Relaxed crystal structures

AuCl (Cmcm), relaxed in r2SCAN+rVV10:
{"group": "Cmcm", "cell": {"a": 3.4, "b": 9.239, "c": 6.051}, "sites": [["Au", "4a", 0, 0, 0], ["Cl", "4c", 0, 0.1895, 0.25]]}

TlAuCl2 (C2/m), relaxed in r2SCAN+rVV10:
{"group": "C2/m", "cell": {"a": 5.596, "b": 5.728, "c": 7.064, "beta": 109.3}, "sites": [["Au", "2a", 0, 0, 0], ["Tl", "2c", 0, 0, 0.5], ["Cl", "4i", 0.389, 0, 0.2449]]}

AuCl (Ibam), relaxed in r2SCAN+rVV10:
{"group": "Ibam", "cell": {"a": 12.352, "b": 5.178, "c": 6.098}, "sites": [["Au", "8f", 0.1208, 0, 0.25], ["Cl", "8j", 0.127, 0.3377, 0]]}

AuCl (Ibam), relaxed in r2SCAN+rVV10:
{"group": "Ibam", "cell": {"a": 24.26, "b": 5.324, "c": 6.036}, "sites": [["Au", "8f", 0.0615, 0, 0.25], ["Au", "8f", 0.1845, 0, 0.25], ["Cl", "8j", 0.062, 0.3334, 0], ["Cl", "8j", 0.188, 0.6681, 0]]}

AuCl (Ibam), relaxed in r2SCAN:
{"group": "Ibam", "cell": {"a": 24.825, "b": 5.657, "c": 6.057}, "sites": [["Au", "8f", 0.0612, 0, 0.25], ["Au", "8f", 0.1835, 0, 0.25], ["Cl", "8j", 0.0614, 0.3135, 0], ["Cl", "8j", 0.1867, 0.6886, 0]]}
